Relaxed surfaces of TiSiFeRu (F-43m)

Miller indices refer to the conventional cell with roughly a = 5.8 Å. A slab's termination, or an adsorbate's site, needn't be the most stable one. Unless it was free, the lattice is the bulk crystal's, which may come from another functional.

A (110) slab (7 Fe, 7 Ru, 7 Si and 7 Ti atoms), relaxed in r2SCAN:
28
Lattice="4.1164 0 0 0 5.8214 0 0 0 27.0491" pbc="T T F"
Ti 0 0.047 7.279
Si 0 2.879 7.367
Ru 2.058 4.302 7.403
Fe 2.058 1.537 7.49
Ru 0 1.427 9.414
Ti 2.058 2.91 9.419
Fe 0 4.388 9.382
Si 2.058 5.809 9.362
Fe 2.058 1.452 11.477
Si 0 2.906 11.471
Ru 2.058 4.37 11.467
Ti 0 5.819 11.46
Si 2.058 0 13.525
Ru 0 1.451 13.525
Ti 2.058 2.909 13.525
Fe 0 4.361 13.525
Fe 2.058 1.452 15.572
Si 0 2.906 15.578
Ru 2.058 4.37 15.582
Ti 0 5.819 15.589
Ru 0 1.427 17.635
Ti 2.058 2.91 17.63
Fe 0 4.388 17.667
Si 2.058 5.809 17.687
Fe 2.058 1.537 19.559
Ru 2.058 4.302 19.646
Si 0 2.879 19.682
Ti 0 0.047 19.77

A (111) slab (5 Fe, 5 Ru, 5 Si and 5 Ti atoms), relaxed in r2SCAN with the first 8 atoms held:
20
Lattice="4.1164 0 0 -2.0582 3.5649 0 0 0 30.6647" pbc="T T F"
Si 0 0 12.391
Fe 0 2.377 13.232
Ti 2.058 1.188 14.072
Ru 0 0 14.912
Si 0 2.377 15.752
Fe 2.058 1.188 16.593
Ti 0 0 17.433
Ru 0 2.377 18.273
Ti 0 0 7.415
Ru 0 2.377 8.262
Si 2.058 1.188 8.965
Fe 0 0 9.83
Ti 0 2.377 10.713
Ru 2.058 1.188 11.54
Si 2.058 1.188 19.142
Fe 0 0 19.94
Ti 0 2.377 20.812
Ru 2.058 1.188 21.662
Si 0 0 22.382
Fe 0 2.377 23.074

A (331) slab (8 Fe, 8 Ru, 8 Si and 8 Ti atoms), relaxed in r2SCAN with the first 12 atoms held:
32
Lattice="4.1164 0 0 2.0582 8.9714 0 0 0 25.0503" pbc="T T F"
Si 4.116 3.777 10.689
Fe 2.058 2.361 11.023
Ti 4.116 0.944 11.357
Ru 4.116 8.499 11.69
Si 2.058 7.083 12.024
Fe 4.116 5.666 12.358
Ti 2.058 4.25 12.692
Ru 4.116 2.833 13.026
Si 2.058 1.417 13.36
Fe 0 0 13.694
Ti 4.116 7.555 14.028
Ru 2.058 6.138 14.361
Ti 2.058 8.835 7.466
Ru 4.116 7.438 7.829
Si 2.058 6.024 8.014
Fe 4.116 4.805 8.47
Ti 2.058 3.317 8.585
Ru 4.116 1.861 9.041
Si 2.058 0.486 9.309
Fe 2.058 8.032 9.675
Ti 4.116 6.592 10.07
Ru 2.058 5.16 10.373
Si 4.116 4.744 14.727
Fe 2.058 3.371 15.035
Ti 4.116 1.881 15.359
Ru 2.058 0.429 15.73
Si 2.058 8.057 16.031
Fe 4.116 6.691 16.227
Ti 2.058 5.281 16.732
Ru 4.116 3.768 16.967
Si 2.058 2.383 17.26
Fe 4.116 1.128 17.474

A (100) slab (10 Fe, 10 Ru, 10 Si and 10 Ti atoms), relaxed in r2SCAN:
40
Lattice="5.8214 0 0 0 5.8214 0 0 0 29.2535" pbc="T T F"
Ru 1.455 1.455 7.542
Fe 1.455 4.366 7.622
Ti 2.949 2.971 8.689
Ti 5.783 5.761 8.689
Si 2.856 0.003 8.872
Si 0.055 2.908 8.872
Ru 4.366 1.455 10.219
Fe 4.366 4.366 10.241
Fe 1.455 1.455 10.256
Ru 1.455 4.366 10.285
Ti 2.915 0.002 11.717
Si 5.808 0.007 11.707
Si 2.924 2.904 11.707
Ti 5.818 2.909 11.717
Ru 1.455 1.455 13.167
Fe 4.366 1.455 13.171
Fe 1.455 4.366 13.178
Ru 4.366 4.366 13.172
Ti 0.003 0 14.627
Si 2.908 0 14.627
Si 0.003 2.911 14.627
Ti 2.908 2.911 14.627
Fe 1.455 1.455 16.076
Ru 4.366 1.455 16.081
Ru 1.455 4.366 16.087
Fe 4.366 4.366 16.083
Si 2.924 2.918 17.546
Ti 5.818 2.913 17.537
Ti 2.915 5.819 17.537
Si 5.808 5.814 17.546
Ru 1.455 1.455 18.969
Fe 4.366 1.455 19.012
Fe 1.455 4.366 18.997
Ru 4.366 4.366 19.035
Si 0.055 2.914 20.381
Si 2.856 5.818 20.381
Ti 5.783 0.06 20.565
Ti 2.949 2.851 20.565
Fe 1.455 1.455 21.632
Ru 1.455 4.366 21.711
